Relaxed crystal structures

TlTaF6 (P42/mcm), relaxed in r2SCAN:
{"group": "P4_2/mcm", "cell": {"a": 5.437, "c": 9.959}, "sites": [["Tl", "2d", 0.5, 0.5, 0.25], ["Ta", "2a", 0, 0, 0], ["F", "4i", 0.2488, 0.2488, 0], ["F", "8o", 0.1758, 0.1758, 0.3652]]}

TlPaF6 (P42/m), relaxed in r2SCAN:
{"group": "P4_2/m", "cell": {"a": 5.951, "c": 8.068}, "sites": [["Tl", "2b", 0.5, 0.5, 0], ["Pa", "2e", 0, 0, 0.25], ["F", "4j", 0.1144, 0.1694, 0], ["F", "8k", 0.1926, 0.2864, 0.3052]]}

Tl2TaF7 (P-4m2), relaxed in r2SCAN:
{"group": "P-4m2", "cell": {"a": 5.794, "c": 10.808}, "sites": [["Tl", "1a", 0, 0, 0], ["Tl", "1b", 0.5, 0.5, 0], ["Tl", "2g", 0, 0.5, 0.3623], ["Ta", "2g", 0, 0.5, 0.7544], ["F", "2g", 0, 0.5, 0.9421], ["F", "4j", 0.2952, 0, 0.3876], ["F", "8l", 0.2455, 0.2807, 0.7955]]}

K2AlF5 (P4/mmm), relaxed in r2SCAN:
{"group": "P4/mmm", "cell": {"a": 5.903, "c": 3.689}, "sites": [["K", "2e", 0, 0.5, 0.5], ["Al", "1a", 0, 0, 0], ["F", "1b", 0, 0, 0.5], ["F", "4j", 0.2141, 0.2141, 0]]}

K2AlF5 (P4/mmm), relaxed in HSE06:
{"group": "P4/mmm", "cell": {"a": 5.99, "c": 3.705}, "sites": [["K", "2e", 0, 0.5, 0.5], ["Al", "1a", 0, 0, 0], ["F", "1b", 0, 0, 0.5], ["F", "4j", 0.211, 0.211, 0]]}

TlBaAlF6 (P4/nmm), relaxed in r2SCAN:
{"group": "P4/nmm", "origin": 1, "cell": {"a": 5.826, "c": 8.358}, "sites": [["Ba", "2a", 0, 0, 0], ["Tl", "2b", 0, 0, 0.5], ["Al", "2c", 0, 0.5, 0.2351], ["F", "2c", 0, 0.5, 0.0133], ["F", "2c", 0, 0.5, 0.4461], ["F", "8j", 0.2192, 0.7192, 0.2213]]}

TlRaAlF6 (P4/nmm), relaxed in r2SCAN:
{"group": "P4/nmm", "origin": 1, "cell": {"a": 5.933, "c": 8.404}, "sites": [["Ra", "2a", 0, 0, 0], ["Tl", "2b", 0, 0, 0.5], ["Al", "2c", 0, 0.5, 0.2419], ["F", "2c", 0, 0.5, 0.0195], ["F", "2c", 0, 0.5, 0.4513], ["F", "8j", 0.2155, 0.7155, 0.228]]}

Tl3Ti2F11 (I4/mmm), relaxed in r2SCAN:
{"group": "I4/mmm", "cell": {"a": 5.923, "c": 16.292}, "sites": [["Tl", "4d", 0, 0.5, 0.25], ["Tl", "2b", 0, 0, 0.5], ["Ti", "4e", 0, 0, 0.1192], ["F", "2a", 0, 0, 0], ["F", "4e", 0, 0, 0.2333], ["F", "16m", 0.2221, 0.2221, 0.1183]]}

Tl3Ge2F11 (I4/mmm), relaxed in r2SCAN:
{"group": "I4/mmm", "cell": {"a": 5.871, "c": 16.02}, "sites": [["Tl", "4d", 0, 0.5, 0.25], ["Tl", "2b", 0, 0, 0.5], ["Ge", "4e", 0, 0, 0.1173], ["F", "2a", 0, 0, 0], ["F", "4e", 0, 0, 0.2303], ["F", "16m", 0.2154, 0.2154, 0.1151]]}

Tl3Ge2F11 (Immm), relaxed in r2SCAN:
{"group": "Immm", "cell": {"a": 6.223, "b": 6.659, "c": 15.028}, "sites": [["Tl", "2a", 0, 0, 0], ["Tl", "4i", 0, 0, 0.2732], ["Ge", "4j", 0.5, 0, 0.1292], ["F", "2b", 0, 0.5, 0.5], ["F", "4j", 0.5, 0, 0.2474], ["F", "16o", 0.2039, 0.3111, 0.3765]]}

Tl3Ge2F11 (P-1), relaxed in r2SCAN:
{"group": "P-1", "cell": {"a": 5.05, "b": 6.359, "c": 9.234, "alpha": 114.65, "beta": 92.33, "gamma": 71.35}, "sites": [["Tl", "1c", 0, 0.5, 0], ["Tl", "2i", 0.6749, 0.3183, 0.5989], ["Ge", "2i", 0.1358, 0.0904, 0.2099], ["F", "1a", 0, 0, 0], ["F", "2i", 0.2527, 0.1695, 0.4069], ["F", "2i", 0.3578, 0.2098, 0.1485], ["F", "2i", 0.8954, 0.9729, 0.2644], ["F", "2i", 0.8646, 0.3838, 0.2724], ["F", "2i", 0.3865, 0.787, 0.1342]]}
